Relaxed structures: Ni3Cu on amorphous Al2O3

The learned potential PET-MAD made the oxide and the electrode by melting and quenching. DFT then relaxed the atoms toward forces of 0.1 eV/Å.

A periodic stack of oxide and electrode (Al58Cu27Ni82O87), relaxed in r2SCAN:
254
Lattice="10.5 0 0 0 10.5 0 0 0 27.5833" pbc="T T T"
O 8.657 2.215 0.123
O 0.612 6.474 0.223
O 6.138 6.564 0.342
O 8.605 8.143 0.299
Al 1.382 2.831 0.401
Al 8.19 9.963 0.443
O 8.837 5.628 0.491
O 4.104 10.007 0.568
O 3.1 2.323 0.697
Al 4.464 1.148 0.839
O 1.537 9.233 1.043
O 10.473 3.781 1.067
Al 4.894 5.545 1.062
Al 7.228 7.576 1.227
O 0.656 1.28 1.398
O 3.281 6.124 1.407
O 6.764 9.2 1.506
Al 10.283 5.458 1.629
Al 9.04 2.116 1.863
O 8.373 0.44 1.972
O 5.591 1.2 2.207
O 7.67 3.236 2.456
O 5.614 4.814 2.451
O 7.236 6.795 2.798
Al 1.821 9.298 2.753
Al 6.753 10.402 2.787
O 0.964 6.058 2.855
Al 7.538 4.965 2.991
Al 2.652 6.312 3.013
Al 0.792 1.09 3.175
O 9.265 5.329 3.245
Al 6.299 2.415 3.258
O 2.497 0.329 3.368
O 10.018 2.312 3.38
O 0.226 9.839 3.488
O 2.61 7.969 3.672
O 5.932 9.247 4.037
Al 5.074 4.814 4.138
O 3.233 5.042 4.092
O 7.077 1.107 4.22
Al 6.61 7.591 4.226
O 4.99 3.027 4.301
Al 10.464 6.011 4.345
O 6.935 4.588 4.651
O 5.24 6.532 4.737
O 1.264 1.8 5.014
Al 10.402 2.906 4.988
Al 10.439 9.319 5.147
Al 2.483 0.576 5.15
O 0.658 4.562 5.242
O 0.386 7.537 5.194
O 7.828 7.764 5.413
Al 2.287 8.044 5.51
Al 5.225 9.879 5.559
O 4.155 0.806 5.679
Al 2.425 4.721 5.687
Al 7.76 1.103 5.85
O 1.606 9.664 5.8
O 8.897 2.612 5.862
Al 4.793 2.454 5.968
O 4.046 8.626 6.011
O 9.114 10.173 5.958
Al 7.605 3.854 6.11
O 2.818 6.429 6.257
Al 4.562 6.977 6.307
O 3.511 3.567 6.441
O 6.492 2.489 6.525
Al 7.95 8.965 6.636
O 6.662 10.212 6.559
O 8.147 5.136 7.12
O 5.752 6.674 7.466
Al 7.385 6.405 8.072
O 8.184 8.039 8.108
Ni 3.048 3.158 8.38
Cu 0.81 4.227 8.385
Cu 2.779 5.752 8.401
Cu 8.935 4.626 8.891
Ni 2.876 0.688 9.139
Cu 9.354 2.218 9.087
Cu 6.877 3.186 9.145
Ni 4.952 1.847 9.269
Ni 5.067 6.905 9.301
Ni 9.742 8.413 9.423
Ni 3.866 9.017 9.385
Cu 6.057 10.139 9.405
Ni 0.213 0.21 9.532
Cu 4.684 4.469 9.521
Ni 0.673 6.306 9.549
Ni 1.241 2.345 9.685
Ni 1.597 8.971 9.78
Ni 7.183 8.117 9.952
Ni 8.473 0.072 10.224
Ni 6.963 5.416 10.281
Ni 2.895 7.069 10.371
Ni 2.276 4.674 10.467
Ni 10.322 4.162 10.654
Ni 9.115 6.39 10.703
Ni 3.447 2.521 10.808
Ni 6.683 1.387 10.928
Ni 4.347 0.154 11.015
Ni 8.258 3.132 11.036
Cu 1.947 0.661 11.346
Ni 10.112 1.608 11.323
Ni 4.949 8.25 11.322
Cu 5.754 3.54 11.4
Ni 0.599 7.62 11.398
Cu 4.86 5.905 11.559
Cu 8.826 8.718 11.656
Ni 6.646 9.725 11.927
Ni 1.393 3.076 12
Ni 2.673 8.905 12.011
Cu 7.11 7.044 12.104
Ni 0.259 9.871 12.204
Ni 0.637 5.413 12.422
Ni 3.528 4.169 12.517
Cu 8.281 4.965 12.518
Ni 2.707 6.526 12.64
Ni 8.589 0.485 12.686
Ni 5.168 1.603 12.752
Ni 7.269 2.583 13.114
Ni 9.696 3.155 13.11
Ni 9.428 7.02 13.1
Cu 2.936 1.769 13.203
Ni 4.592 9.756 13.25
Ni 6.009 4.844 13.392
Ni 0.55 1.298 13.625
Ni 5.431 7.407 13.629
Ni 1 8.148 13.613
Ni 7.792 8.749 13.936
Ni 6.656 0.42 14.075
Ni 1.673 4 14.126
Ni 2.259 10.159 14.139
Ni 3.967 5.638 14.441
Ni 4.436 3.233 14.477
Ni 9.941 5.138 14.465
Ni 3.346 8.035 14.464
Ni 7.545 6.366 14.565
Ni 9.885 9.806 14.562
Ni 8.717 1.536 14.805
Ni 7.964 3.986 14.827
Ni 1.58 6.263 14.812
Ni 4.313 0.774 15.063
Ni 9.886 7.448 15.321
Ni 5.8 9.155 15.271
Ni 0.037 2.768 15.411
Ni 2.406 2.167 15.47
Cu 6.5 2.236 15.668
Ni 5.862 4.754 15.713
Ni 1.456 8.615 15.873
Ni 0.952 0.443 16.015
Ni 5.257 7.033 16.042
Ni 2.934 4.405 16.168
Ni 7.733 10.287 16.206
Ni 7.812 7.915 16.315
Ni 0.666 4.736 16.399
Ni 3.842 9.123 16.532
Cu 8.816 5.618 16.628
Ni 2.953 6.807 16.657
Ni 4.373 2.689 16.786
Ni 8.708 3.223 16.949
Ni 5.519 0.408 17.009
Ni 9.913 9.151 17.038
Ni 9.49 1.018 17.079
Cu 2.978 0.781 17.444
Cu 0.579 6.907 17.402
Cu 1.181 2.628 17.612
Ni 6.332 3.695 17.681
Ni 4.532 5.178 17.683
Ni 6.172 8.757 17.67
Cu 6.753 6.175 17.752
Ni 7.389 1.602 18.033
Cu 2.129 8.772 18.177
Cu 2.089 5.157 18.338
Ni 10.157 4.552 18.449
Ni 8.926 7.34 18.379
Ni 4.428 7.427 18.355
Cu 0.76 0.278 18.479
Cu 8.253 9.862 18.692
Cu 4.965 1.8 18.84
Cu 4.278 9.806 18.855
Cu 9.714 2.244 19.121
Ni 8.053 3.935 19.12
Al 6.195 5.41 19.999
O 1.941 5.796 20.165
O 9.521 7.296 20.219
O 5.85 1.691 20.47
O 4.818 4.468 20.74
O 6.537 7.061 20.761
O 7.716 9.589 20.847
Al 0.495 6.559 20.882
O 7.297 4.242 20.967
Al 3.282 5.216 21.144
Al 8.168 7.901 21.178
Al 6.581 0.328 21.333
Al 9.088 3.957 21.304
Al 5.81 3.103 21.642
O 10.367 5.125 21.778
Al 5.272 7.875 21.792
O 3.8 6.828 21.865
O 5.12 9.717 21.922
O 1.084 7.564 22.224
O 2.537 4.272 22.469
O 7.006 1.54 22.581
O 4.379 2.077 22.646
O 8.756 7.503 22.846
O 9.183 3.234 22.863
Al 4.225 0.292 23.07
Al 0.83 4.546 23.197
Al 2.54 6.952 23.231
O 6.112 7.338 23.246
O 5.792 4.029 23.279
Al 2.836 2.674 23.544
O 2.547 0.649 23.551
Al 8.203 2.129 23.734
Al 10.376 7.463 23.723
Al 5.571 5.694 23.821
O 1.164 3.016 24.024
O 1.109 6.087 24.099
O 2.964 8.5 24.098
Al 5.434 2.384 24.257
Al 7.662 7.498 24.325
O 0.193 9.205 24.294
O 3.95 6.163 24.383
O 5.24 0.501 24.494
Al 1.845 9.832 24.508
O 9.456 1.201 24.617
O 7.749 9.29 24.742
O 7.028 2.369 25.041
O 3.866 2.93 25.02
O 6.795 6.022 25.106
Al 9.336 10.016 25.175
Al 0.045 2.512 25.275
O 9.3 7.171 25.29
Al 4.023 7.655 25.305
Al 6.242 9.96 25.526
O 9.76 3.952 25.762
O 5.359 8.531 25.809
O 1.968 9.977 26.254
O 0.935 1.807 26.592
Al 6.383 5.363 26.634
O 3.002 7.434 26.737
O 7.085 0.278 26.844
Al 7.028 2.151 26.842
Al 3.818 3.267 26.799
O 9.707 10.126 26.915
O 4.714 4.811 27.05
Al 9.571 6.941 27.018
O 7.217 3.969 27.057
O 2.216 4.255 27.077
O 5.261 2.136 27.167
Al 8.99 3.945 27.298
Al 2.25 5.97 27.424
Al 0.777 0.204 27.49
Al 2.883 9.073 27.472

A periodic stack of oxide and electrode (Al58Cu27Ni82O87), relaxed in r2SCAN:
254
Lattice="10.5 0 0 0 10.5 0 0 0 26.8801" pbc="T T T"
O 5.006 0.657 0.033
O 10.034 0.689 0.084
O 7.304 2.352 0.325
O 2.499 1.433 0.41
O 6.895 7.382 0.462
O 2.309 9.553 0.463
Al 2.266 7.693 0.655
Al 8.385 1.035 0.891
Al 0.494 9.75 0.894
O 4.148 7.725 0.952
O 5.225 3.425 1.243
Al 7.013 4.064 1.176
O 0.35 2.893 1.343
Al 1.489 4.362 1.395
O 2.346 6.056 1.409
O 0.679 8.06 1.606
Al 2.735 0.401 1.863
O 10.462 5.179 2.014
Al 7.225 7.099 2.2
O 6.62 5.469 2.338
O 1.016 0.205 2.424
O 8.772 0.656 2.511
O 8.022 3.552 2.525
Al 9.747 3.631 2.499
Al 0.021 6.813 2.648
Al 4.526 8.146 2.611
Al 4.235 3.214 2.71
O 2.701 4.093 2.799
O 3.704 1.56 3.015
O 8.806 7.212 3.003
O 6.236 8.366 3.011
O 3.71 9.64 2.964
Al 2.751 5.83 3.098
Al 10.209 0.906 3.437
O 4.152 6.702 3.625
O 10.203 2.671 3.927
Al 7.048 4.466 3.924
O 1.335 6.511 3.858
O 5.173 3.772 4.123
Al 4.206 0.351 4.199
O 8.97 5.066 4.549
O 5.974 0.334 4.657
Al 6.453 9.117 4.66
Al 8.484 6.776 4.826
O 6.753 6.095 4.876
O 10.129 0.16 5.038
O 7.546 3.06 5.067
Al 9.258 3.483 5.211
Al 5.069 6.542 5.202
O 7.966 8.562 5.239
O 10.075 7.433 5.527
O 5.099 8.311 5.515
Al 1.2 6.688 5.626
O 3.371 0.035 5.718
Al 6.798 1.624 5.756
Al 4.45 3.637 5.818
Al 9.568 9.12 5.761
O 2.877 2.853 6.144
O 2.427 7.755 6.146
O 4.334 5.338 6.24
O 1.002 5.052 6.256
O 5.388 2.327 6.532
Al 3.664 8.877 6.54
O 10.03 2.844 6.641
O 8.074 0.914 6.712
Al 9.986 0.96 6.78
Al 1.329 3.409 6.919
Al 3.019 1.2 7.067
O 1.253 1.376 7.336
O 10.029 9.734 7.306
Cu 10.157 5.608 7.663
Ni 3.866 5.598 8.22
Ni 7.248 0.418 8.424
Ni 5.112 1.859 8.431
Ni 4.648 10.034 8.449
Ni 8.538 7.07 8.514
Ni 7.864 4.467 8.559
Ni 6.344 6.3 8.551
Ni 10.018 3.407 8.719
Ni 4.52 7.816 8.841
Ni 9.199 9.256 8.884
Ni 6.69 8.684 8.959
Ni 2.394 9.099 8.964
Ni 1.518 5.115 9.141
Cu 3.103 3.287 9.17
Ni 5.441 4.156 9.247
Ni 0.582 7.436 9.247
Ni 1.095 1.716 9.327
Ni 3.273 0.803 9.803
Cu 9.129 1.12 9.789
Ni 7.019 2.417 9.809
Ni 9.543 5.532 9.976
Ni 2.772 6.918 10.093
Ni 0.513 10.034 10.176
Cu 5.83 0.271 10.409
Ni 5.069 6.186 10.474
Ni 7.51 7.111 10.585
Ni 7.114 4.875 10.678
Cu 8.914 3.333 10.806
Ni 0.717 3.807 10.845
Ni 3.716 9.131 10.829
Ni 7.91 9.698 10.791
Cu 4.813 2.429 10.872
Ni 9.633 7.948 10.899
Ni 3.049 4.828 11.17
Ni 2.439 2.404 11.39
Ni 5.812 8.403 11.387
Ni 0.763 6.075 11.475
Ni 0.111 1.573 11.571
Cu 1.53 8.376 11.572
Ni 2.037 0.171 11.919
Ni 5.215 4.399 12.048
Ni 8.183 1.427 12.203
Cu 4.378 0.481 12.318
Ni 8.861 5.838 12.298
Ni 4.027 6.973 12.33
Ni 9.752 9.967 12.288
Ni 7.454 3.762 12.664
Ni 7.954 8.235 12.733
Ni 6.521 6.202 12.76
Ni 6.646 10.178 12.753
Ni 9.819 3.478 12.972
Ni 1.649 4.282 13.054
Ni 10.303 7.794 13.137
Ni 3.853 2.79 13.188
Ni 3.279 9.022 13.307
Cu 6.061 1.894 13.387
Ni 1.948 6.772 13.372
Ni 1.392 1.976 13.504
Ni 3.752 5.098 13.772
Cu 5.583 8.231 13.777
Ni 9.798 1.169 13.973
Ni 10.448 5.581 14.039
Cu 1.078 9.889 14.017
Ni 5.818 4.088 14.337
Ni 3.138 0.781 14.38
Ni 8.69 7.061 14.636
Ni 8.098 2.667 14.708
Ni 8.133 4.9 14.682
Ni 9.358 9.382 14.719
Cu 7.545 0.423 14.85
Cu 5.203 10.363 14.777
Ni 3.672 7.149 14.862
Cu 2.598 3.277 15.123
Ni 0.11 3.438 15.12
Cu 6.005 6.326 15.204
Ni 0.74 7.647 15.308
Ni 1.911 5.566 15.44
Ni 4.956 2.271 15.644
Cu 7.154 8.603 15.576
Ni 2.681 9.162 15.654
Ni 1.481 1.227 15.924
Cu 4.149 4.851 16.189
Ni 9.609 1.494 16.296
Ni 4.884 8.489 16.325
Ni 10.223 5.605 16.493
Ni 6.406 4.094 16.663
Ni 7.875 6.123 16.734
Ni 9.341 7.973 16.733
Cu 0.439 9.729 16.659
Ni 3.736 0.418 16.835
Ni 7.331 1.904 16.827
Ni 8.807 3.735 16.863
Ni 8.492 10.147 16.97
Cu 6.104 10.418 17.084
Ni 3.078 2.678 17.293
Cu 3.29 6.94 17.283
Cu 0.701 2.979 17.372
Cu 5.667 6.472 17.634
Ni 0.935 7.299 17.643
Cu 1.991 4.937 17.776
Ni 5.24 2.072 17.965
Ni 7.263 8.323 17.99
Ni 2.485 9.11 17.976
Cu 4.598 4.443 18.47
Cu 4.874 8.843 18.594
Ni 10.03 4.523 18.744
Cu 7.481 4.91 18.712
Cu 9.187 6.707 18.74
Al 2.987 0.957 19.09
O 2.22 9.96 19.697
O 4.582 1.534 19.931
O 7.822 8.295 19.86
O 7.572 0.766 20.056
O 10.004 0.565 20.287
O 2.171 2.028 20.315
O 9.985 3.353 20.349
O 4.749 4.151 20.416
O 5.205 9.501 20.422
Al 8.662 9.765 20.406
Al 8.909 1.931 20.504
Al 5.897 0.591 20.652
Al 7.56 6.723 20.735
Al 0.85 10.036 20.736
Al 3.707 2.826 20.893
O 10.255 8.646 20.915
Al 1.051 3.116 21.126
O 5.729 6.82 21.084
O 7.356 4.891 21.433
O 2.359 4.224 21.532
Al 5.604 5.125 21.515
Al 4.885 8.285 21.581
O 8.449 2.253 22.221
O 8.373 9.792 22.229
O 6.115 1.097 22.313
O 8.176 7.204 22.405
O 3.371 8.373 22.518
Al 9.506 8.37 22.485
O 1.19 10.275 22.513
Al 8.311 3.993 22.625
O 3.995 2.597 22.68
O 0.74 2.504 22.81
Al 3.315 4.199 23
Al 7.798 0.762 23.148
O 4.873 5.056 23.143
O 5.732 8.701 23.086
Al 1.86 8.819 23.279
O 9.734 4.679 23.396
O 0.355 7.909 23.592
Al 0.513 0.975 23.67
Al 7.086 7.805 23.692
Al 5.181 1.678 23.773
Al 0.602 3.813 24.01
Al 4.29 9.177 24.104
O 9.392 0.481 24.208
O 7.43 4.08 24.169
O 2.175 4.65 24.236
O 4.115 0.434 24.433
O 6.711 0.76 24.607
Al 5.805 4.781 24.727
O 6.588 6.499 24.811
O 2.604 9.144 24.812
O 8.211 8.438 24.897
O 1.461 1.22 25.109
O 5.204 3.05 25.146
Al 8.867 4.439 25.268
Al 0.257 7.4 25.326
O 10.249 3.293 25.49
O 9.521 6.177 25.604
O 5.273 8.751 25.577
Al 9.095 9.944 25.654
Al 2.84 0.265 25.852
Al 2.726 5.287 25.855
O 4.478 5.705 25.861
O 1.816 6.839 25.96
Al 7.908 6.775 26.023
Al 6.177 10.254 25.986
O 10.388 8.867 26.215
Al 5.246 7.237 26.506
Al 0.911 2.214 26.639
O 7.668 4.925 26.608
O 2.053 3.936 26.691
Al 5.534 2.302 26.764
O 7.731 10.162 26.819

A periodic stack of oxide and electrode (Al58Cu27Ni82O87), relaxed in r2SCAN:
254
Lattice="10.5 0 0 0 10.5 0 0 0 27.8684" pbc="T T T"
O 8.546 8.456 0.21
O 6.272 0.078 0.448
O 0.823 0.705 0.387
O 5.937 7.447 0.506
O 8.491 1.924 0.587
Al 6.664 5.882 0.688
Al 9.637 7.208 0.847
Al 6.852 8.902 0.78
Al 10.002 1.424 1.287
Al 3.605 5.975 1.317
Al 2.309 1.362 1.37
O 5.172 4.993 1.412
Al 2.178 8.704 1.519
O 8.208 6.351 1.661
Al 7.3 0.916 1.831
O 0.66 7.67 1.788
O 3.309 2.679 2.087
O 6.212 2.189 2.307
O 2.328 5.155 2.331
O 3.402 7.572 2.263
O 2.486 10.296 2.306
Al 4.976 3.363 2.368
O 0.788 2.054 2.483
O 7.122 9.56 2.454
O 9.058 0.786 2.682
Al 1.234 6.384 2.992
Al 8.465 5.957 3.308
O 10.207 5.606 3.369
Al 2.545 3.517 3.476
Al 10.309 1.254 3.828
O 4.271 4.101 3.867
O 8.064 4.379 3.988
Al 7.038 8.837 4.04
Al 2.482 0.144 4.054
Al 3.768 7.695 4.115
O 8.247 7.434 4.246
O 5.62 7.788 4.263
O 1.893 7.27 4.358
O 2.819 1.803 4.539
Al 10.043 4.292 4.585
O 0.77 10.438 4.57
O 1.382 4.171 4.728
O 3.526 9.415 4.734
O 9.888 2.53 4.918
O 7.113 10.06 5.35
O 5.497 2.201 5.534
Al 4.521 4.715 5.469
O 4.005 6.429 5.489
Al 7.611 4.261 5.724
Al 8.784 7.058 5.947
Al 3.853 1.974 6.014
O 6.152 5.219 5.965
O 9.138 5.283 5.974
Al 5.66 7.069 5.98
Al 6.804 1.236 6.071
Al 1.411 7.287 6.074
O 10.235 8.002 6.077
Al 0.348 9.696 6.199
O 7.948 2.662 6.514
O 3.474 3.688 6.507
Al 1.742 4.126 6.515
Al 3.572 9.499 6.566
Al 9.742 2.117 6.731
O 7.289 7.618 6.655
O 1.912 8.879 6.719
O 9.805 0.395 6.803
O 1.496 5.796 6.904
O 5.012 8.554 6.869
O 3.455 0.646 7.076
O 0.659 2.998 7.249
Al 6.664 9.249 7.183
O 6.479 0.461 7.583
Ni 8.191 2.987 8.724
Ni 1.192 5.842 8.784
Cu 4.63 4.231 8.941
Ni 7.73 0.61 8.963
Cu 3 0.188 9.205
Cu 0.154 3.132 9.251
Ni 10.12 7.552 9.356
Ni 9.391 5.223 9.537
Ni 6.407 8.955 9.639
Cu 5.511 6.582 9.756
Ni 0.539 9.864 9.877
Ni 7.04 4.751 9.985
Ni 3.202 6.11 10.039
Ni 1.858 8.008 10.028
Ni 7.865 7.078 10.189
Ni 8.727 9.28 10.158
Cu 6.29 2.442 10.278
Cu 2.285 3.983 10.265
Cu 3.829 2.166 10.415
Ni 4.137 8.45 10.357
Cu 9.482 1.061 10.547
Ni 8.711 3.236 10.921
Cu 1.397 1.596 10.971
Ni 0.798 6.035 10.978
Ni 4.828 0.106 11.106
Ni 7.11 0.256 11.064
Ni 4.693 4.412 11.192
Ni 2.528 9.946 11.403
Ni 0.32 3.841 11.639
Ni 9.816 7.745 11.626
Ni 8.801 5.475 11.756
Cu 6.392 8.476 11.903
Ni 6.48 6.083 11.964
Ni 4.213 6.695 12.046
Ni 0.367 9.995 12.204
Ni 6.911 3.908 12.308
Ni 1.907 7.673 12.388
Ni 5.219 2.349 12.513
Ni 7.804 1.765 12.591
Cu 2.908 2.948 12.589
Ni 2.386 5.268 12.588
Cu 8.533 9.663 12.728
Ni 10.094 1.747 12.787
Ni 4.164 8.893 12.756
Ni 6.001 0.279 13.187
Ni 3.725 0.682 13.312
Ni 0.059 5.801 13.305
Ni 8.157 7.168 13.346
Ni 9.04 3.813 13.508
Ni 4.763 4.692 13.472
Ni 0.957 3.588 13.833
Ni 10.44 8.158 13.789
Ni 5.592 6.979 13.932
Cu 1.6 1.314 14.014
Cu 2.065 9.397 14.131
Ni 6.668 8.936 14.227
Ni 6.733 2.757 14.427
Ni 7.085 5.172 14.393
Ni 3.371 7.119 14.374
Ni 10.246 10.401 14.495
Ni 7.927 0.541 14.655
Cu 4.104 2.759 14.883
Ni 2.695 4.816 14.938
Ni 4.482 9.463 14.935
Ni 9.942 2.139 15.15
Ni 1.257 6.773 15.057
Ni 8.718 8.698 15.191
Ni 9.262 6.301 15.382
Ni 5.637 0.963 15.631
Ni 4.971 5.281 15.711
Ni 7.105 7.165 15.726
Ni 8.462 3.928 15.831
Ni 0.269 4.592 15.777
Cu 3.062 0.652 15.867
Cu 1.8 2.767 16.028
Ni 0.362 8.757 16.191
Ni 4.892 7.613 16.255
Ni 2.71 8.658 16.405
Ni 6.787 9.535 16.441
Ni 7.896 1.825 16.571
Ni 5.91 3.185 16.602
Ni 9.099 10.389 16.681
Ni 0.777 0.63 16.756
Ni 2.913 6.289 16.839
Ni 7.008 5.296 17.023
Cu 3.532 3.971 17.318
Cu 0.489 6.578 17.262
Ni 4.663 9.931 17.31
Ni 10.094 2.804 17.416
Cu 8.823 7.592 17.509
Cu 4.172 1.734 17.78
Ni 9.268 5.044 17.775
Cu 1.288 4.452 18.046
Ni 6.437 7.681 18.031
Ni 4.922 5.84 18.102
Ni 2.49 10.232 18.219
Cu 6.431 1.084 18.273
Ni 1.814 2.05 18.297
Ni 7.806 3.272 18.385
Ni 3.974 7.995 18.435
Cu 10.351 9.486 18.5
Ni 7.843 9.559 18.532
Cu 1.664 7.986 18.631
Ni 9.033 1.17 18.727
Ni 5.534 3.706 18.774
Cu 7.165 5.656 19.252
Ni 2.836 5.995 19.264
Ni 5.629 9.424 19.36
Cu 0.112 6.004 19.57
O 9.709 0.914 20.74
Al 8.59 9.943 20.704
O 10.388 9.065 20.764
Al 8.328 2.165 20.945
O 6.988 6.054 21.134
O 3.157 6.595 21.114
O 2.61 10.037 21.095
Al 0.777 0.056 21.314
O 4.846 1.327 21.338
O 1.517 1.829 21.346
Al 3.409 8.389 21.279
O 5.329 8.858 21.337
O 7.046 3.415 21.364
O 9.748 6.075 21.379
O 3.864 3.787 21.518
O 7.455 0.635 21.553
O 9.455 3.435 21.623
Al 3.125 1.193 21.673
Al 8.252 4.873 21.668
Al 5.387 3.009 21.784
Al 6.628 7.619 21.755
Al 9.792 7.788 21.788
O 8.156 8.517 21.84
Al 5.88 0.025 21.946
Al 2.999 5.152 22.142
Al 0.585 3.086 22.188
O 1.28 4.716 22.55
O 3.134 8.189 23.107
O 0.797 10.143 23.077
Al 10.386 5.713 23.321
O 0.234 7.484 23.275
O 8.496 5.434 23.401
O 3.092 1.253 23.461
O 6.102 7.311 23.458
O 5.494 2.827 23.553
O 5.522 10.44 23.636
O 3.871 5.472 23.728
O 0.488 2.437 23.839
Al 4.341 7.181 23.977
Al 1.525 8.557 24.012
Al 1.505 0.843 24.201
Al 4.618 1.458 24.379
Al 7.25 6.239 24.422
Al 4.894 4.18 24.569
O 0.101 5.142 25.062
O 6.125 5.193 25.165
Al 5.634 9.539 25.179
O 2.043 9.826 25.194
O 3.911 2.958 25.397
Al 0.306 3.247 25.436
O 1.893 7.189 25.409
O 4.497 8.124 25.506
O 8.411 6.839 25.657
O 7.176 9.255 25.788
O 4.831 0.451 25.874
O 1.312 1.576 25.914
O 9.215 3.445 26.23
O 10.17 9.395 26.191
Al 8.663 8.582 26.257
Al 9.114 5.318 26.381
Al 2.69 2.573 26.54
Al 1.375 5.789 26.454
Al 3.052 7.91 26.536
O 1.627 3.983 26.603
Al 1.11 10.219 26.703
O 6.188 2.578 27.056
Al 7.791 3.081 27.287
Al 5.238 1.201 27.398
O 7.702 4.87 27.537
O 10.343 6.125 27.473
O 2.907 6.377 27.576
O 2.317 9.063 27.676
O 3.425 1.543 27.784
